Relaxed structures from a DFT study of these cases:
- Ga in place of one Ni atom in the top plane of the Ni-terminated δ-Ni2Si(100) surface; axes b < a < c
- Ga in place of one Ni atom 0.7 Å below the Ni-terminated δ-Ni2Si(100) surface; axes b < a < c
- Ga in place of one Ni atom 3.8 Å below the Ni-terminated δ-Ni2Si(100) surface; axes b < a < c
- Ga in place of one Ni atom 4.4 Å below the Ni-terminated δ-Ni2Si(100) surface; axes b < a < c

They can include metastable forms, forms that only their symmetry keeps from distorting, and reference structures, such as a clean host or a free molecule. Many lattices were held, and may come from another functional. Learned potentials proposed many of the starting structures, and made any amorphous part.

A slab (1 Ga, 39 Ni and 20 Si atoms), relaxed in rev-vdW-DF2 with the first 24 atoms held:
60
Lattice="7.9554 0 0 -3.4654 6.5672 0 0 0 25.6" pbc="T T F"
Ni 0.833 1.489 5.5
Ni -0.9 4.773 5.5
Ni 3.056 2.662 6.145
Ni 1.323 5.945 6.145
Si 6.811 0.446 6.372
Si 5.078 3.729 6.372
Si 2.833 0.446 6.732
Si 1.101 3.729 6.732
Ni -0.922 2.662 6.958
Ni -2.655 5.945 6.958
Ni 4.811 1.489 7.603
Ni 3.078 4.773 7.603
Ni 1.412 1.794 8.006
Ni -0.321 5.078 8.006
Ni 7.145 0.622 8.652
Ni 5.412 3.905 8.652
Si 3.39 2.838 8.878
Si 1.657 6.122 8.878
Si -0.588 2.838 9.238
Si -2.321 6.122 9.238
Ni 3.167 0.622 9.464
Ni 1.434 3.905 9.464
Ni 5.39 1.794 10.109
Ni 3.657 5.078 10.109
Ni 0.821 1.484 10.533
Ni -0.91 4.766 10.533
Ni 3.054 2.66 11.141
Ni 1.32 5.946 11.141
Si 6.81 0.447 11.389
Si 5.079 3.728 11.388
Si 2.825 0.442 11.742
Si 1.092 3.725 11.745
Ni -0.914 2.666 12.018
Ni -2.653 5.947 12.013
Ni 4.8 1.484 12.594
Ni 3.062 4.765 12.578
Ni 1.408 1.784 13.033
Ni -0.332 5.082 13.033
Ni 7.151 0.632 13.654
Ni 5.424 3.905 13.653
Si 3.397 2.844 13.889
Si 1.665 6.126 13.889
Si -0.62 2.822 14.331
Si -2.339 6.112 14.316
Ni 3.152 0.614 14.459
Ni 1.406 3.891 14.456
Ni 3.619 5.056 15.006
Ni 5.36 1.78 15.072
Ni 0.875 1.544 15.575
Ni -0.831 4.776 15.576
Ni 3.064 2.614 16.126
Ni 1.288 5.98 16.126
Si 6.797 0.399 16.535
Si 5.03 3.742 16.542
Si 2.793 0.425 16.749
Ni -2.659 5.943 16.743
Ni -0.981 2.631 16.85
Si 1.089 3.724 16.784
Ni 3.065 4.767 17.348
Ga 4.836 1.498 17.891

A slab (1 Ga, 39 Ni and 20 Si atoms), relaxed in rev-vdW-DF2 with the first 24 atoms held:
60
Lattice="7.9554 0 0 -3.4654 6.5672 0 0 0 25.6" pbc="T T F"
Ni 0.833 1.489 5.5
Ni -0.9 4.773 5.5
Ni 3.056 2.662 6.145
Ni 1.323 5.945 6.145
Si 6.811 0.446 6.372
Si 5.078 3.729 6.372
Si 2.833 0.446 6.732
Si 1.101 3.729 6.732
Ni -0.922 2.662 6.958
Ni -2.655 5.945 6.958
Ni 4.811 1.489 7.603
Ni 3.078 4.773 7.603
Ni 1.412 1.794 8.006
Ni -0.321 5.078 8.006
Ni 7.145 0.622 8.652
Ni 5.412 3.905 8.652
Si 3.39 2.838 8.878
Si 1.657 6.122 8.878
Si -0.588 2.838 9.238
Si -2.321 6.122 9.238
Ni 3.167 0.622 9.464
Ni 1.434 3.905 9.464
Ni 5.39 1.794 10.109
Ni 3.657 5.078 10.109
Ni 0.832 1.501 10.532
Ni -0.89 4.765 10.532
Ni 3.063 2.666 11.142
Ni 1.331 5.948 11.142
Si 6.813 0.457 11.374
Si 5.089 3.724 11.374
Si 2.836 0.447 11.746
Si 1.108 3.733 11.753
Ni -0.901 2.673 12.03
Ni -2.644 5.951 11.951
Ni 4.793 1.479 12.591
Ni 3.079 4.772 12.593
Ni 1.434 1.803 13.049
Ni -0.301 5.091 13.049
Ni 7.161 0.644 13.624
Ni 5.44 3.905 13.625
Si 3.421 2.852 13.931
Si 1.687 6.139 13.931
Si -2.315 6.124 14.207
Si -0.577 2.843 14.353
Ni 3.148 0.611 14.543
Ni 1.441 3.909 14.484
Ni 5.377 1.786 15.014
Ni 3.722 5.113 15.047
Ni 0.864 1.369 15.604
Ni -0.979 4.865 15.604
Ni 2.996 2.671 16.159
Ni 1.298 5.89 16.159
Si 6.754 0.43 16.611
Si 5.033 3.69 16.607
Ni -0.899 2.673 16.72
Si 1.117 3.737 16.835
Si 2.869 0.463 16.877
Ni 4.834 1.501 17.375
Ni 3.214 4.842 17.438
Ga -2.599 5.973 17.893

A slab (1 Ga, 39 Ni and 20 Si atoms), relaxed in rev-vdW-DF2 with the first 24 atoms held:
60
Lattice="7.9554 0 0 -3.4654 6.5672 0 0 0 25.6" pbc="T T F"
Ni 0.833 1.489 5.5
Ni -0.9 4.773 5.5
Ni 3.056 2.662 6.145
Ni 1.323 5.945 6.145
Si 6.811 0.446 6.372
Si 5.078 3.729 6.372
Si 2.833 0.446 6.732
Si 1.101 3.729 6.732
Ni -0.922 2.662 6.958
Ni -2.655 5.945 6.958
Ni 4.811 1.489 7.603
Ni 3.078 4.773 7.603
Ni 1.412 1.794 8.006
Ni -0.321 5.078 8.006
Ni 7.145 0.622 8.652
Ni 5.412 3.905 8.652
Si 3.39 2.838 8.878
Si 1.657 6.122 8.878
Si -0.588 2.838 9.238
Si -2.321 6.122 9.238
Ni 3.167 0.622 9.464
Ni 1.434 3.905 9.464
Ni 5.39 1.794 10.109
Ni 3.657 5.078 10.109
Ni 0.811 1.477 10.549
Ni -0.881 4.783 10.538
Ni 1.34 5.955 11.142
Ni 3.044 2.656 11.153
Si 5.092 3.736 11.212
Si 6.827 0.454 11.41
Si 2.825 0.436 11.742
Si 1.087 3.729 11.742
Ni -0.937 2.697 12.095
Ni -2.634 5.914 12.095
Ni 4.788 1.504 12.594
Ni 3.077 4.747 12.594
Ni 1.407 1.793 13.053
Ni -0.291 5.095 13.052
Ni 7.172 0.636 13.661
Ga 5.503 3.953 13.704
Si 3.321 2.802 13.924
Si 1.725 6.159 13.913
Ni 3.22 0.616 14.515
Si -0.444 2.748 14.465
Ni 1.46 3.953 14.514
Si -2.314 6.292 14.465
Ni 5.403 1.876 15.028
Ni 3.731 5.043 15.028
Ni -0.79 4.83 15.58
Ni 1.043 1.6 15.751
Ni 1.389 5.98 16.139
Ni 3.162 2.718 16.182
Ni -0.885 2.693 16.8
Ni -2.608 5.957 16.8
Si 2.92 0.466 16.854
Si 6.824 0.452 16.905
Si 1.167 3.789 16.854
Si 5.075 3.727 17.041
Ni 4.873 1.488 17.469
Ni 3.113 4.823 17.469

A slab (1 Ga, 39 Ni and 20 Si atoms), relaxed in rev-vdW-DF2 with the first 24 atoms held:
60
Lattice="7.9554 0 0 -3.4654 6.5672 0 0 0 25.6" pbc="T T F"
Ni 0.833 1.489 5.5
Ni -0.9 4.773 5.5
Ni 3.056 2.662 6.145
Ni 1.323 5.945 6.145
Si 6.811 0.446 6.372
Si 5.078 3.729 6.372
Si 2.833 0.446 6.732
Si 1.101 3.729 6.732
Ni -0.922 2.662 6.958
Ni -2.655 5.945 6.958
Ni 4.811 1.489 7.603
Ni 3.078 4.773 7.603
Ni 1.412 1.794 8.006
Ni -0.321 5.078 8.006
Ni 7.145 0.622 8.652
Ni 5.412 3.905 8.652
Si 3.39 2.838 8.878
Si 1.657 6.122 8.878
Si -0.588 2.838 9.238
Si -2.321 6.122 9.238
Ni 3.167 0.622 9.464
Ni 1.434 3.905 9.464
Ni 5.39 1.794 10.109
Ni 3.657 5.078 10.109
Ni 0.867 1.507 10.502
Ni -0.933 4.755 10.536
Ni 1.311 5.939 11.149
Ni 3.077 2.673 11.151
Si 6.824 0.452 11.29
Si 5.092 3.736 11.555
Si 2.83 0.437 11.748
Si 1.092 3.731 11.748
Ni -0.909 2.652 11.976
Ni -2.655 5.962 11.976
Ni 4.804 1.503 12.579
Ni 3.086 4.759 12.578
Ni 1.388 1.782 13.005
Ni -0.44 5.016 13.025
Ni 7.158 0.628 13.504
Si 3.403 2.845 13.807
Si 1.593 6.088 13.831
Si -0.671 2.818 14.273
Si -2.384 6.065 14.274
Ni 3.115 0.61 14.428
Ni 1.395 3.869 14.428
Ni 5.488 1.519 15.021
Ni 3.486 5.313 15.021
Ni -0.744 4.854 15.483
Ni 0.751 1.446 15.585
Ga 5.093 3.736 15.621
Ni 2.962 2.612 16.04
Ni 1.315 5.94 16.163
Si 2.793 0.432 16.785
Si 1.067 3.703 16.785
Si 6.771 0.423 16.856
Ni -1.036 2.755 16.88
Ni -2.642 5.797 16.879
Ni 4.753 1.583 17.402
Ni 3.123 4.671 17.402
Si 5.093 3.736 18.11

A slab (1 Ga, 39 Ni and 20 Si atoms), relaxed in rev-vdW-DF2 with the first 24 atoms held:
60
Lattice="7.9554 0 0 -3.4654 6.5672 0 0 0 25.6" pbc="T T F"
Ni 0.833 1.489 5.5
Ni -0.9 4.773 5.5
Ni 3.056 2.662 6.145
Ni 1.323 5.945 6.145
Si 6.811 0.446 6.372
Si 5.078 3.729 6.372
Si 2.833 0.446 6.732
Si 1.101 3.729 6.732
Ni -0.922 2.662 6.958
Ni -2.655 5.945 6.958
Ni 4.811 1.489 7.603
Ni 3.078 4.773 7.603
Ni 1.412 1.794 8.006
Ni -0.321 5.078 8.006
Ni 7.145 0.622 8.652
Ni 5.412 3.905 8.652
Si 3.39 2.838 8.878
Si 1.657 6.122 8.878
Si -0.588 2.838 9.238
Si -2.321 6.122 9.238
Ni 3.167 0.622 9.464
Ni 1.434 3.905 9.464
Ni 5.39 1.794 10.109
Ni 3.657 5.078 10.109
Ni 0.782 1.462 10.549
Ni -0.926 4.759 10.579
Ni 3.073 2.671 11.113
Ni 1.278 5.922 11.154
Si 6.772 0.425 11.4
Si 5.06 3.72 11.425
Si 2.788 0.508 11.707
Si 1.127 3.657 11.708
Ni -0.928 2.657 12.098
Ni -2.662 5.943 12.098
Ni 4.762 1.449 12.613
Ni 3.017 4.754 12.613
Ni 1.367 1.77 13.043
Ga -0.552 4.956 13.119
Ni 7.12 0.609 13.655
Ni 5.317 3.855 13.712
Si 3.297 2.788 13.941
Si 1.714 6.151 14.03
Ni 3.061 0.493 14.427
Ni 1.269 3.89 14.427
Si -0.763 2.689 14.504
Si -2.543 6.062 14.505
Ni 5.212 1.716 15.103
Ni 3.493 4.974 15.103
Ni 0.863 1.505 15.601
Ni -0.971 4.735 15.641
Ni 2.967 2.615 16.158
Ni 1.19 5.875 16.205
Si 2.715 0.402 16.81
Ni -1.041 2.551 16.83
Si 0.998 3.657 16.811
Ni -2.814 5.911 16.83
Si 4.923 3.648 16.945
Si 6.58 0.324 17.057
Ni 4.652 1.433 17.511
Ni 2.942 4.674 17.511
